Relaxed structures from a DFT study of the etch step COF2(g) → COF (on 1 O and 1 Ti) + F (on 1 Ti) (COF2 breaking its C-F bond) on bare tetragonal SrTiO3(001), TiO2-ended

They can include metastable forms and reference structures, such as a clean host or a free molecule. Learned potentials proposed many of the starting structures, and made any amorphous part.

A slab (CF2O65Sr16Ti24), relaxed in r2SCAN+rVV10 with the first 40 atoms held:
108
Lattice="11.0046 0 0 0 11.0046 0 0 0 25" pbc="T T F"
O 1.368 1.44 6.019
O 4.113 1.425 6.011
O 6.871 1.44 6.019
O 9.615 1.425 6.011
O 1.376 4.192 6.007
O 4.133 4.176 6
O 6.878 4.192 6.007
O 9.636 4.176 6
O 1.368 6.943 6.019
O 4.113 6.928 6.011
O 6.871 6.943 6.019
O 9.615 6.928 6.011
O 1.376 9.694 6.007
O 4.133 9.679 6
O 6.878 9.694 6.007
O 9.636 9.679 6
Ti 2.747 2.672 6.094
Ti 8.249 2.672 6.094
Ti 5.495 5.42 6.092
Ti 10.997 5.42 6.092
Ti 2.747 8.175 6.094
Ti 8.249 8.175 6.094
Ti 5.495 10.922 6.092
Ti 10.997 10.922 6.092
Sr -0.001 2.709 7.84
Sr 5.502 2.709 7.84
Sr 2.739 5.46 7.839
Sr 8.241 5.46 7.839
Sr -0.001 8.211 7.84
Sr 5.502 8.211 7.84
Sr 2.739 10.963 7.839
Sr 8.241 10.963 7.839
O 5.492 0.015 7.94
O 10.994 0.015 7.94
O 2.755 2.787 7.94
O 8.258 2.787 7.94
O 5.492 5.518 7.94
O 10.994 5.518 7.94
O 2.755 8.29 7.94
O 8.258 8.29 7.94
O 1.469 1.285 9.82
O 6.978 6.816 9.792
O 6.976 1.312 9.868
O 4.242 1.486 9.884
O 9.724 1.494 9.896
Ti 8.247 2.683 9.886
O 1.285 4.066 9.91
O 6.794 4.071 9.909
O 9.539 4.243 9.913
Ti 10.977 5.44 9.884
Ti 5.48 5.454 9.883
O 1.465 6.809 9.866
O 4.221 6.996 9.86
O 9.721 6.997 9.889
Ti 2.726 8.188 9.881
Ti 8.219 8.192 9.875
O 1.289 9.553 9.913
O 6.8 9.572 9.899
O 4.04 9.745 9.934
Ti 5.452 10.975 9.878
Ti 10.999 10.964 9.941
Ti 2.709 2.678 10.003
O 4.056 4.245 10.006
O 9.552 9.744 10.004
O 5.534 0.033 11.846
O 8.25 2.73 11.843
O 0.008 5.541 11.843
O 5.635 5.681 11.832
O 2.769 8.199 11.833
Sr 2.72 0.006 11.936
O 0.119 0.119 11.894
O 2.659 2.609 11.86
Sr 5.463 2.738 11.889
Sr 2.698 5.487 11.909
Sr 8.247 5.47 11.884
O 8.153 8.141 11.852
Sr 10.974 8.22 11.881
Sr 5.433 8.309 11.863
Sr 8.175 11.002 11.888
Sr 11.003 2.747 11.962
O 4.202 4.189 13.537
Ti 5.4 0.033 13.691
O 4.18 1.405 13.744
Ti 8.148 2.758 13.685
O 1.433 4.077 13.705
O 6.909 4.107 13.733
Ti 10.913 5.509 13.691
Ti 5.508 5.63 13.655
Ti 8.118 8.225 13.678
Ti 2.651 8.251 13.674
O 1.404 9.61 13.67
O 9.595 9.575 13.655
O 4.146 9.66 13.748
O 9.692 1.346 13.755
O 6.938 1.357 13.799
O 9.682 4.114 13.757
O 1.436 6.863 13.794
O 4.197 6.89 13.78
O 9.679 6.865 13.771
O 6.898 9.584 13.756
Ti 10.769 10.886 13.779
O 6.94 6.827 13.94
Ti 2.912 3.018 14.028
O 1.546 1.316 14.434
C 1.359 0.726 15.536
O 0.368 0.023 15.774
F 3.071 3.202 15.793
F 2.277 0.831 16.466

A slab (CF2O65Sr16Ti24), relaxed in r2SCAN+rVV10 with the first 40 atoms held:
108
Lattice="11.0046 0 0 0 11.0046 0 0 0 25" pbc="T T F"
O 1.368 1.44 6.019
O 4.113 1.425 6.011
O 6.871 1.44 6.019
O 9.615 1.425 6.011
O 1.376 4.192 6.007
O 4.133 4.176 6
O 6.878 4.192 6.007
O 9.636 4.176 6
O 1.368 6.943 6.019
O 4.113 6.928 6.011
O 6.871 6.943 6.019
O 9.615 6.928 6.011
O 1.376 9.694 6.007
O 4.133 9.679 6
O 6.878 9.694 6.007
O 9.636 9.679 6
Ti 2.747 2.672 6.094
Ti 8.249 2.672 6.094
Ti 5.495 5.42 6.092
Ti 10.997 5.42 6.092
Ti 2.747 8.175 6.094
Ti 8.249 8.175 6.094
Ti 5.495 10.922 6.092
Ti 10.997 10.922 6.092
Sr -0.001 2.709 7.84
Sr 5.502 2.709 7.84
Sr 2.739 5.46 7.839
Sr 8.241 5.46 7.839
Sr -0.001 8.211 7.84
Sr 5.502 8.211 7.84
Sr 2.739 10.963 7.839
Sr 8.241 10.963 7.839
O 5.492 0.015 7.94
O 10.994 0.015 7.94
O 2.755 2.787 7.94
O 8.258 2.787 7.94
O 5.492 5.518 7.94
O 10.994 5.518 7.94
O 2.755 8.29 7.94
O 8.258 8.29 7.94
O 4.021 4.269 9.849
O 9.515 9.761 9.82
O 6.977 1.308 9.887
O 4.242 1.492 9.888
O 9.731 1.501 9.878
Ti 8.246 2.69 9.88
O 1.264 4.052 9.905
O 6.783 4.058 9.916
O 9.521 4.258 9.889
Ti 5.463 5.425 9.936
Ti 10.989 5.427 9.885
O 1.479 6.801 9.905
O 4.235 7.016 9.894
O 9.728 7.008 9.888
Ti 2.748 8.18 9.888
Ti 8.255 8.206 9.881
O 1.271 9.553 9.893
O 6.779 9.562 9.9
O 4.024 9.755 9.897
Ti 10.978 10.935 9.879
Ti 5.46 10.959 9.878
O 1.463 1.298 9.989
Ti 2.756 2.703 10.007
O 6.976 6.82 9.977
O 8.299 2.726 11.833
O 10.987 5.503 11.842
O 2.771 8.264 11.844
O 8.367 8.356 11.849
O 10.871 10.88 11.844
O 5.507 10.999 11.846
Sr 8.191 0.024 11.859
Sr 5.461 2.737 11.946
Sr 10.994 2.745 11.911
O 2.886 2.842 11.858
O 5.4 5.407 11.9
Sr 8.254 5.479 11.887
Sr 0.008 8.206 11.898
Sr 5.477 8.294 11.878
Sr 2.727 10.988 11.912
Sr 2.728 5.462 11.954
O 1.316 1.31 13.566
Ti 5.397 0.012 13.691
O 4.106 1.319 13.738
Ti 8.168 2.758 13.671
O 1.453 4.09 13.708
O 6.931 4.121 13.669
Ti 10.917 5.491 13.689
O 6.931 6.928 13.669
Ti 2.662 8.262 13.689
Ti 8.285 8.382 13.675
Ti 10.885 10.989 13.668
O 9.63 1.3 13.775
O 6.88 1.398 13.768
O 9.695 4.077 13.778
Ti 5.622 5.746 13.785
O 4.164 6.823 13.765
O 9.65 6.82 13.765
O 1.417 6.865 13.758
O 1.435 9.618 13.76
O 4.204 9.585 13.777
O 6.964 9.636 13.759
O 9.71 9.546 13.932
Ti 2.495 2.594 14.025
O 4.225 3.949 14.405
C 4.819 4.113 15.51
F 2.339 2.468 15.797
O 5.492 5.117 15.777
F 4.756 3.156 16.403

A slab (CF2O65Sr16Ti24), relaxed in r2SCAN+rVV10 with the first 40 atoms held:
108
Lattice="11.0046 0 0 0 11.0046 0 0 0 25" pbc="T T F"
O 1.368 1.44 6.019
O 4.113 1.425 6.011
O 6.871 1.44 6.019
O 9.615 1.425 6.011
O 1.376 4.192 6.007
O 4.133 4.176 6
O 6.878 4.192 6.007
O 9.636 4.176 6
O 1.368 6.943 6.019
O 4.113 6.928 6.011
O 6.871 6.943 6.019
O 9.615 6.928 6.011
O 1.376 9.694 6.007
O 4.133 9.679 6
O 6.878 9.694 6.007
O 9.636 9.679 6
Ti 2.747 2.672 6.094
Ti 8.249 2.672 6.094
Ti 5.495 5.42 6.092
Ti 10.997 5.42 6.092
Ti 2.747 8.175 6.094
Ti 8.249 8.175 6.094
Ti 5.495 10.922 6.092
Ti 10.997 10.922 6.092
Sr -0.001 2.709 7.84
Sr 5.502 2.709 7.84
Sr 2.739 5.46 7.839
Sr 8.241 5.46 7.839
Sr -0.001 8.211 7.84
Sr 5.502 8.211 7.84
Sr 2.739 10.963 7.839
Sr 8.241 10.963 7.839
O 5.492 0.015 7.94
O 10.994 0.015 7.94
O 2.755 2.787 7.94
O 8.258 2.787 7.94
O 5.492 5.518 7.94
O 10.994 5.518 7.94
O 2.755 8.29 7.94
O 8.258 8.29 7.94
O 4.011 4.261 9.821
O 6.982 1.298 9.902
O 4.226 1.507 9.889
O 9.738 1.514 9.896
Ti 2.752 2.705 9.881
Ti 8.251 2.678 9.887
O 1.276 4.058 9.899
O 6.772 4.05 9.894
O 9.525 4.254 9.898
Ti 5.476 5.433 9.879
Ti 10.961 5.458 9.878
O 1.476 6.809 9.889
O 4.23 7.006 9.877
O 9.746 6.995 9.887
Ti 2.744 8.192 9.88
O 1.28 9.56 9.915
O 6.766 9.554 9.905
O 4.019 9.762 9.889
O 9.523 9.772 9.851
Ti 5.486 10.931 9.885
Ti 10.966 10.927 9.937
O 1.474 1.317 9.976
O 6.967 6.799 9.987
Ti 8.257 8.206 10.007
O 5.487 0.001 11.841
O 8.271 2.761 11.844
O 2.861 2.853 11.849
O 5.369 5.383 11.843
O 0.004 5.496 11.846
O 2.799 8.228 11.833
Sr 5.51 2.705 11.901
Sr 10.98 2.79 11.876
Sr 2.687 5.526 11.862
Sr 8.229 5.488 11.912
Sr 5.492 8.247 11.908
Sr 10.962 8.239 11.948
O 8.387 8.342 11.859
O 10.904 10.908 11.9
Sr 2.753 10.984 11.885
Sr 8.231 10.964 11.954
O 6.818 6.813 13.568
O 1.428 1.426 13.672
Ti 8.165 2.759 13.687
Ti 2.782 2.879 13.676
Ti 5.382 5.487 13.668
Ti 10.898 5.513 13.691
O 9.608 6.82 13.739
Ti 2.667 8.262 13.671
O 1.43 9.625 13.67
O 6.956 9.592 13.71
Ti 5.416 10.994 13.689
Ti 0.121 0.242 13.785
O 4.147 1.317 13.764
O 9.665 1.318 13.762
O 6.92 1.361 13.758
O 1.461 4.134 13.763
O 6.936 4.114 13.76
O 9.706 4.081 13.777
O 4.127 6.801 13.779
O 1.378 6.902 13.764
O 4.194 9.578 13.776
O 4.207 4.044 13.925
Ti 7.996 8.097 14.028
O 9.727 9.45 14.407
C 10.318 9.617 15.513
F 7.84 7.969 15.8
O 10.993 10.621 15.776
F 10.252 8.664 16.41
